Relaxed structures from a DFT study of an N vacancy near the interface of pseudomorphic Al0.25Ga0.75N on GaN(0001)

They can include metastable forms and reference structures, such as a clean host or a free molecule. Learned potentials proposed many of the starting structures, and made any amorphous part.

A periodic cell (Al40Ga280N319, net moment 1 μB), relaxed in HSE06:
639
Lattice="12.7344 11.0283 0 -12.7344 11.0283 0 0 0 25.7721" pbc="T T T"
N 0.001 1.835 0.711
N -4.777 4.587 0.713
N -1.589 4.588 0.712
N 1.592 4.59 0.71
N 4.782 4.587 0.695
N -6.368 7.342 0.672
N -3.184 7.347 0.715
N 0 7.347 0.667
N 3.184 7.35 0.709
N 6.366 7.349 0.663
N -11.141 10.103 0.714
N -7.961 10.097 0.724
N -4.776 10.097 0.724
N -1.596 10.103 0.714
N 1.592 10.103 0.711
N 4.772 10.104 0.71
N 7.96 10.104 0.71
N 11.14 10.103 0.711
N -9.553 12.863 0.673
N -6.368 12.867 0.716
N -3.184 12.863 0.673
N -0.003 12.863 0.711
N 3.181 12.861 0.667
N 6.366 12.863 0.711
N 9.551 12.861 0.667
N -4.785 15.615 0.695
N -1.594 15.618 0.71
N 1.586 15.616 0.712
N 4.775 15.615 0.713
N -3.186 18.378 0.709
N -0.002 18.376 0.667
N 3.181 18.375 0.715
Ga -3.183 3.665 1.336
Ga 0.002 3.671 1.348
Ga 3.186 3.668 1.332
Ga -4.78 6.428 1.338
Ga -1.586 6.43 1.336
Ga 1.587 6.432 1.334
Ga 4.781 6.43 1.328
Ga -6.368 9.174 1.345
Ga -0.001 9.18 1.336
Ga 3.183 9.186 1.347
Ga 6.366 9.181 1.333
Ga 9.549 9.186 1.347
Ga -11.139 11.945 1.338
Ga -7.966 11.944 1.335
Ga -4.771 11.944 1.335
Ga -1.598 11.945 1.338
Ga 1.594 11.946 1.335
Ga 4.769 11.946 1.334
Ga 7.963 11.946 1.334
Ga 11.138 11.946 1.335
Ga -6.368 14.7 1.35
Ga -3.188 14.696 1.332
Ga -0.004 14.699 1.348
Ga 3.18 14.693 1.336
Ga 6.366 14.698 1.349
Ga -4.783 17.458 1.328
Ga -1.589 17.46 1.334
Ga 1.584 17.458 1.336
Ga 4.778 17.456 1.338
Ga -0.001 20.208 1.336
Ga -9.554 9.182 1.354
Ga -3.183 9.182 1.354
N -3.184 3.67 3.293
N 0 3.673 3.3
N 3.185 3.672 3.29
N -4.778 6.429 3.296
N -1.59 6.43 3.294
N 1.589 6.431 3.291
N 4.776 6.43 3.286
N -9.553 9.185 3.305
N -6.368 9.182 3.3
N -3.184 9.185 3.305
N -0.001 9.185 3.293
N 3.183 9.187 3.299
N 6.366 9.185 3.29
N 9.549 9.187 3.299
N -11.142 11.945 3.295
N -7.962 11.944 3.294
N -4.775 11.944 3.294
N -1.595 11.945 3.295
N 1.592 11.945 3.292
N 4.772 11.945 3.292
N 7.96 11.945 3.292
N 11.14 11.945 3.292
N -6.368 14.702 3.3
N -3.187 14.7 3.29
N -0.003 14.701 3.3
N 3.181 14.698 3.293
N 6.366 14.7 3.302
N -4.779 17.458 3.286
N -1.592 17.459 3.291
N 1.588 17.458 3.294
N 4.775 17.458 3.296
N -0.001 20.213 3.293
Ga -0.001 1.834 3.93
Ga -4.775 4.591 3.931
Ga -1.593 4.592 3.93
Ga 1.593 4.593 3.928
Ga 4.774 4.593 3.929
Ga -6.368 7.346 3.937
Ga -3.184 7.346 3.933
Ga -0.001 7.349 3.933
Ga 3.183 7.348 3.927
Ga 6.366 7.349 3.928
Ga -11.145 10.106 3.932
Ga -7.96 10.106 3.932
Ga -4.777 10.106 3.932
Ga -1.592 10.106 3.932
Ga 1.59 10.107 3.929
Ga 4.775 10.107 3.928
Ga 7.957 10.107 3.928
Ga 11.142 10.107 3.929
Ga -9.551 12.864 3.932
Ga -6.368 12.862 3.929
Ga -3.186 12.864 3.932
Ga -0.002 12.862 3.93
Ga 3.182 12.863 3.933
Ga 6.366 12.862 3.93
Ga 9.55 12.863 3.933
Ga -4.776 15.622 3.929
Ga -1.595 15.621 3.928
Ga 1.59 15.62 3.93
Ga 4.773 15.619 3.931
Ga -3.186 18.376 3.927
Ga -0.002 18.377 3.933
Ga 3.182 18.375 3.933
N -0.001 1.836 5.887
N -4.776 4.593 5.888
N -1.593 4.593 5.887
N 1.591 4.594 5.885
N 4.774 4.594 5.886
N -6.368 7.349 5.892
N -3.185 7.349 5.889
N -0.001 7.351 5.888
N 3.183 7.35 5.884
N 6.366 7.351 5.885
N -11.144 10.108 5.888
N -7.96 10.108 5.889
N -4.777 10.107 5.889
N -1.593 10.108 5.888
N 1.59 10.108 5.886
N 4.774 10.108 5.885
N 7.958 10.108 5.885
N 11.142 10.108 5.886
N -9.552 12.865 5.888
N -6.368 12.865 5.886
N -3.185 12.865 5.888
N -0.001 12.864 5.887
N 3.182 12.864 5.888
N 6.366 12.864 5.887
N 9.55 12.864 5.888
N -4.776 15.623 5.886
N -1.594 15.622 5.885
N 1.591 15.622 5.887
N 4.774 15.621 5.888
N -3.185 18.379 5.884
N -0.001 18.379 5.888
N 3.182 18.378 5.889
Ga -3.184 3.675 6.524
Ga -0.001 3.675 6.523
Ga 3.182 3.675 6.522
Ga -4.776 6.43 6.526
Ga -1.593 6.431 6.524
Ga 1.591 6.432 6.522
Ga 4.774 6.432 6.521
Ga -9.552 9.188 6.524
Ga -6.368 9.189 6.524
Ga -3.185 9.188 6.524
Ga -0.001 9.189 6.524
Ga 3.182 9.189 6.521
Ga 6.366 9.189 6.521
Ga 9.55 9.189 6.521
Ga -11.144 11.946 6.523
Ga -7.96 11.946 6.523
Ga -4.777 11.946 6.523
Ga -1.593 11.946 6.523
Ga 1.59 11.946 6.523
Ga 4.774 11.946 6.523
Ga 7.958 11.946 6.523
Ga 11.142 11.946 6.523
Ga -6.368 14.703 6.522
Ga -3.185 14.704 6.522
Ga -0.002 14.703 6.523
Ga 3.182 14.703 6.524
Ga 6.366 14.702 6.524
Ga -4.776 17.46 6.521
Ga -1.594 17.46 6.522
Ga 1.59 17.459 6.524
Ga 4.774 17.459 6.526
Ga -0.001 20.217 6.524
N -3.185 3.676 8.48
N -0.001 3.676 8.481
N 3.182 3.677 8.478
N -4.776 6.433 8.481
N -1.593 6.433 8.48
N 1.591 6.434 8.478
N 4.774 6.434 8.477
N -9.552 9.19 8.482
N -6.368 9.19 8.48
N -3.185 9.19 8.482
N -0.002 9.191 8.479
N 3.182 9.191 8.48
N 6.366 9.192 8.476
N 9.55 9.191 8.48
N -11.144 11.947 8.479
N -7.96 11.947 8.479
N -4.777 11.947 8.479
N -1.593 11.947 8.479
N 1.59 11.948 8.479
N 4.774 11.948 8.479
N 7.958 11.948 8.479
N 11.142 11.948 8.479
N -6.368 14.705 8.48
N -3.185 14.705 8.478
N -0.001 14.705 8.481
N 3.182 14.705 8.48
N 6.366 14.704 8.482
N -4.776 17.462 8.477
N -1.593 17.462 8.478
N 1.591 17.461 8.48
N 4.774 17.461 8.481
N -0.001 20.219 8.479
Ga -0.001 1.837 9.116
Ga -4.775 4.596 9.117
Ga -1.594 4.596 9.117
Ga 1.591 4.597 9.115
Ga 4.773 4.597 9.114
Ga -6.368 7.352 9.115
Ga -3.185 7.351 9.118
Ga -0.001 7.353 9.114
Ga 3.182 7.352 9.114
Ga 6.366 7.354 9.11
Ga -11.145 10.11 9.117
Ga -7.959 10.11 9.117
Ga -4.778 10.11 9.117
Ga -1.592 10.111 9.117
Ga 1.589 10.111 9.116
Ga 4.775 10.111 9.115
Ga 7.957 10.111 9.115
Ga 11.143 10.111 9.116
Ga -9.552 12.867 9.112
Ga -6.368 12.866 9.115
Ga -3.185 12.867 9.112
Ga -0.002 12.865 9.116
Ga 3.182 12.867 9.114
Ga 6.366 12.865 9.116
Ga 9.55 12.867 9.114
Ga -4.775 15.625 9.114
Ga -1.594 15.625 9.115
Ga 1.591 15.624 9.117
Ga 4.773 15.624 9.117
Ga -3.184 18.38 9.114
Ga -0.001 18.381 9.114
Ga 3.182 18.38 9.118
N 0 1.838 11.074
N -4.774 4.598 11.074
N -1.595 4.598 11.074
N 1.592 4.599 11.072
N 4.771 4.6 11.07
N -6.368 7.354 11.07
N -3.185 7.352 11.075
N -0.002 7.355 11.068
N 3.181 7.353 11.07
N 6.366 7.356 11.064
N -11.145 10.113 11.074
N -7.957 10.112 11.074
N -4.779 10.112 11.074
N -1.592 10.113 11.074
N 1.587 10.113 11.073
N 4.776 10.114 11.072
N 7.956 10.114 11.072
N 11.145 10.113 11.073
N -9.552 12.868 11.066
N -6.368 12.866 11.072
N -3.185 12.868 11.066
N -0.002 12.866 11.074
N 3.181 12.868 11.068
N 6.366 12.865 11.073
N 9.551 12.868 11.068
N -4.773 15.628 11.07
N -1.595 15.627 11.072
N 1.593 15.627 11.074
N 4.772 15.626 11.074
N -3.183 18.381 11.07
N 0 18.383 11.068
N 3.183 18.38 11.075
Ga -3.184 3.676 11.712
Ga -0.001 3.678 11.701
Ga 3.181 3.675 11.708
Ga -4.779 6.436 11.713
Ga -1.591 6.437 11.713
Ga 1.588 6.437 11.71
Ga 4.776 6.439 11.706
Ga -9.551 9.193 11.702
Ga -6.368 9.191 11.714
Ga -3.186 9.193 11.702
Ga -0.002 9.191 11.712
Ga 3.181 9.194 11.698
Ga 6.366 9.192 11.709
Ga 9.551 9.194 11.698
Ga -11.141 11.951 11.713
Ga -7.962 11.951 11.71
Ga -4.775 11.951 11.71
Ga -1.596 11.951 11.713
Ga 1.591 11.951 11.712
Ga 4.772 11.951 11.711
Ga 7.96 11.951 11.711
Ga 11.141 11.951 11.712
Ga -6.368 14.708 11.695
Ga -3.184 14.704 11.708
Ga -0.001 14.706 11.701
Ga 3.182 14.704 11.712
Ga 6.366 14.706 11.701
Ga -4.778 17.468 11.706
Ga -1.59 17.465 11.71
Ga 1.589 17.465 11.713
Ga 4.776 17.464 11.713
Ga 0 20.219 11.712
N -0.001 3.679 13.649
N 3.18 9.197 13.647
N 9.552 9.197 13.647
N -6.368 14.712 13.643
N -0.002 14.707 13.649
N 6.366 14.708 13.649
N -3.184 3.645 13.673
N 3.18 3.644 13.668
N -4.807 6.453 13.673
N -1.564 6.454 13.673
N 1.559 6.455 13.671
N 4.803 6.46 13.665
N -9.55 9.195 13.651
N -6.368 9.16 13.675
N -3.187 9.195 13.651
N -0.004 9.16 13.673
N 6.366 9.163 13.669
N -11.111 11.968 13.674
N -7.99 11.969 13.67
N -4.747 11.969 13.67
N -1.626 11.968 13.674
N 1.618 11.969 13.673
N 4.743 11.97 13.672
N 7.989 11.97 13.672
N 11.114 11.969 13.673
N -3.183 14.672 13.668
N 3.182 14.673 13.673
N -4.805 17.488 13.665
N -1.562 17.483 13.671
N 1.561 17.482 13.673
N 4.804 17.482 13.673
N 0.001 20.188 13.673
Ga 0.003 1.843 14.292
Ga -4.778 4.597 14.29
Ga -1.591 4.598 14.29
Ga 1.589 4.598 14.288
Ga 4.771 4.603 14.275
Al -6.368 7.356 14.276
Ga -3.186 7.358 14.29
Al -0.002 7.356 14.275
Ga 3.18 7.361 14.285
Al 6.366 7.359 14.268
Ga -11.14 10.113 14.292
Ga -7.96 10.115 14.293
Ga -4.776 10.115 14.293
Ga -1.597 10.113 14.292
Ga 1.59 10.113 14.289
Ga 4.771 10.113 14.287
Ga 7.96 10.113 14.287
Ga 11.142 10.113 14.289
Al -9.549 12.87 14.277
Ga -6.368 12.874 14.282
Al -3.188 12.87 14.277
Ga -0.005 12.872 14.292
Al 3.18 12.87 14.276
Ga 6.366 12.871 14.289
Al 9.552 12.87 14.276
Ga -4.773 15.632 14.275
Ga -1.592 15.626 14.288
Ga 1.588 15.626 14.29
Ga 4.775 15.625 14.29
Ga -3.183 18.389 14.285
Al 0 18.384 14.275
Ga 3.183 18.386 14.29
N 0.007 1.876 16.25
N -4.806 4.58 16.246
N -1.561 4.581 16.247
N 1.561 4.582 16.245
N 4.794 4.593 16.226
N -6.368 7.355 16.171
N -3.186 7.392 16.247
N -0.003 7.357 16.171
N 3.178 7.397 16.241
N 6.366 7.362 16.163
N -11.109 10.098 16.25
N -1.627 10.098 16.25
N 1.616 10.098 16.246
N 4.742 10.098 16.244
N 7.99 10.098 16.244
N 11.116 10.098 16.246
N -9.543 12.87 16.174
N -6.368 12.918 16.235
N -3.194 12.87 16.174
N -0.01 12.905 16.25
N 3.178 12.869 16.171
N 6.366 12.904 16.246
N 9.554 12.869 16.171
N -4.797 15.622 16.226
N -1.564 15.611 16.245
N 1.559 15.609 16.247
N 4.804 15.608 16.246
N -3.181 18.425 16.241
N 0.001 18.385 16.171
N 3.184 18.421 16.247
N -7.987 10.103 16.251
N -4.75 10.103 16.251
Ga -3.183 3.671 16.849
Al 0.002 3.68 16.846
Ga 3.185 3.672 16.846
Ga -4.784 6.439 16.85
Ga -1.587 6.441 16.85
Ga 1.583 6.442 16.847
Ga 4.78 6.449 16.839
Al -9.547 9.197 16.848
Al -3.19 9.197 16.848
Al 3.179 9.198 16.843
Ga 6.366 9.191 16.845
Al 9.553 9.198 16.843
Ga 4.765 11.957 16.848
Ga 7.967 11.957 16.848
Al -6.368 14.73 16.803
Ga -3.187 14.701 16.846
Al -0.004 14.708 16.846
Ga 3.181 14.699 16.849
Al 6.366 14.707 16.845
Ga -4.782 17.477 16.839
Ga -1.585 17.471 16.847
Ga 1.585 17.47 16.85
Ga 4.782 17.468 16.85
Ga -6.368 9.184 16.851
Ga -0.006 9.187 16.85
Ga -11.125 11.958 16.858
Ga -7.952 11.965 16.861
Ga -4.785 11.965 16.861
Ga -1.612 11.958 16.858
Ga 1.591 11.957 16.851
Ga 11.141 11.957 16.851
Ga 0.003 20.215 16.85
N 0.005 3.678 18.738
N -9.544 9.194 18.739
N -3.193 9.194 18.739
N 3.176 9.202 18.735
N 9.556 9.202 18.735
N -0.007 14.706 18.738
N 6.366 14.705 18.738
N -6.368 14.785 18.672
N -3.181 3.64 18.807
N 3.189 3.641 18.806
N -4.808 6.449 18.807
N -1.562 6.454 18.807
N 1.557 6.455 18.805
N 4.801 6.477 18.796
N -6.368 9.146 18.805
N -0.008 9.157 18.808
N 6.366 9.166 18.802
N -11.087 11.973 18.819
N -7.958 11.982 18.825
N -4.779 11.982 18.825
N -1.65 11.973 18.819
N 1.611 11.972 18.809
N 4.738 11.972 18.806
N 7.994 11.972 18.806
N 11.121 11.972 18.809
N -3.191 14.669 18.806
N 3.178 14.668 18.807
N -4.803 17.505 18.796
N -1.56 17.484 18.805
N 1.559 17.482 18.807
N 4.806 17.478 18.807
N 0.006 20.185 18.808
Ga 0.016 1.848 19.413
Ga -4.781 4.589 19.41
Ga -1.582 4.592 19.41
Ga 1.59 4.593 19.409
Ga 4.779 4.616 19.384
Al -6.368 7.347 19.41
Ga -3.187 7.362 19.411
Al -0.003 7.354 19.409
Ga 3.177 7.372 19.405
Al 6.366 7.366 19.4
Ga -11.127 10.108 19.413
Ga -7.955 10.112 19.411
Ga -4.782 10.112 19.411
Ga -1.61 10.108 19.413
Ga 1.589 10.111 19.41
Ga 4.764 10.112 19.407
Ga 7.968 10.112 19.407
Ga 11.143 10.111 19.41
Al -9.516 12.869 19.427
Al -3.221 12.869 19.426
Ga -0.018 12.876 19.413
Al 3.174 12.868 19.409
Ga 6.366 12.875 19.409
Al 9.558 12.868 19.409
Ga -4.781 15.644 19.384
Ga -1.592 15.621 19.409
Ga 1.58 15.62 19.41
Ga 4.779 15.618 19.41
Ga -3.18 18.401 19.405
Al 0.001 18.382 19.409
Ga 3.185 18.39 19.411
Ga -6.368 12.987 19.473
N 4.798 4.599 21.348
N -6.368 7.328 21.3
N 0 7.348 21.299
N 6.366 7.361 21.291
N -9.458 12.843 21.322
N -3.279 12.843 21.322
N 3.17 12.862 21.3
N 9.562 12.862 21.3
N -4.8 15.628 21.348
N -0.003 18.376 21.299
N 0.033 1.869 21.372
N -4.805 4.565 21.369
N -1.551 4.568 21.369
N 1.573 4.567 21.368
N -3.181 7.376 21.37
N 3.178 7.397 21.364
N -7.99 10.05 21.365
N -4.747 10.05 21.364
N -11.102 10.085 21.371
N -1.634 10.085 21.371
N 1.615 10.092 21.368
N 4.738 10.093 21.366
N 7.993 10.093 21.366
N 11.117 10.092 21.368
N -0.035 12.897 21.372
N 6.366 12.899 21.368
N -1.575 15.595 21.368
N 1.548 15.596 21.369
N 4.803 15.594 21.369
N -3.18 18.425 21.364
N 3.179 18.404 21.37
Al -6.368 14.76 21.898
Ga -3.178 3.662 21.972
Al 0.012 3.67 21.973
Ga 3.2 3.654 21.97
Ga -4.781 6.425 21.973
Ga -1.581 6.429 21.972
Ga 1.587 6.433 21.969
Ga 4.778 6.458 21.966
Al -9.552 9.175 21.976
Ga -6.368 9.152 21.975
Al -3.185 9.175 21.976
Ga -0.006 9.18 21.972
Al 3.177 9.196 21.971
Ga 6.366 9.19 21.968
Al 9.555 9.196 21.971
Ga -11.089 11.944 21.975
Ga -7.835 11.894 22.011
Ga -4.902 11.894 22.011
Ga -1.648 11.944 21.975
Ga 1.579 11.951 21.971
Ga 4.761 11.953 21.97
Ga 7.971 11.953 21.97
Ga 11.153 11.951 21.971
Ga -3.202 14.682 21.97
Al -0.014 14.698 21.973
Ga 3.176 14.69 21.972
Al 6.366 14.698 21.973
Ga -4.781 17.486 21.966
Ga -1.589 17.461 21.969
Ga 1.579 17.457 21.972
Ga 4.779 17.453 21.973
Ga 0.004 20.208 21.972
N -6.368 14.671 23.799
N -3.181 3.631 23.929
N 3.186 3.629 23.925
N 0.004 3.671 23.866
N -4.809 6.443 23.931
N -1.556 6.445 23.929
N 1.559 6.448 23.926
N 4.811 6.447 23.922
N -6.368 9.135 23.935
N -0.003 9.146 23.929
N 6.366 9.149 23.925
N -9.551 9.179 23.87
N -3.186 9.179 23.87
N 3.182 9.187 23.865
N 9.55 9.187 23.865
N -11.103 11.96 23.931
N -1.633 11.96 23.931
N 1.62 11.963 23.928
N 4.738 11.964 23.927
N 7.994 11.964 23.927
N 11.112 11.963 23.928
N -3.188 14.657 23.925
N -0.007 14.699 23.866
N 3.179 14.659 23.929
N 6.366 14.698 23.867
N -4.814 17.475 23.922
N -1.561 17.476 23.926
N 1.553 17.473 23.929
N 4.807 17.471 23.931
N 0.001 20.174 23.929
N -7.999 11.949 23.968
N -4.738 11.949 23.968
Ga 0.005 1.837 24.529
Ga -4.779 4.584 24.532
Ga -1.584 4.586 24.531
Ga 1.591 4.588 24.529
Ga 4.784 4.581 24.511
Al -6.368 7.338 24.544
Ga -3.183 7.346 24.533
Al 0 7.347 24.539
Ga 3.183 7.353 24.528
Al 6.366 7.35 24.536
Ga -11.136 10.1 24.533
Ga -7.964 10.086 24.546
Ga -4.773 10.086 24.545
Ga -1.601 10.1 24.533
Ga 1.592 10.103 24.53
Ga 4.769 10.104 24.529
Ga 7.963 10.104 24.529
Ga 11.139 10.103 24.53
Al -9.552 12.86 24.545
Ga -6.368 12.853 24.537
Al -3.185 12.86 24.545
Ga -0.007 12.865 24.529
Al 3.179 12.861 24.539
Ga 6.366 12.866 24.53
Al 9.553 12.861 24.539
Ga -4.786 15.609 24.511
Ga -1.593 15.617 24.529
Ga 1.582 15.614 24.531
Ga 4.777 15.612 24.532
Ga -3.185 18.381 24.528
Al -0.002 18.375 24.539
Ga 3.181 18.374 24.533
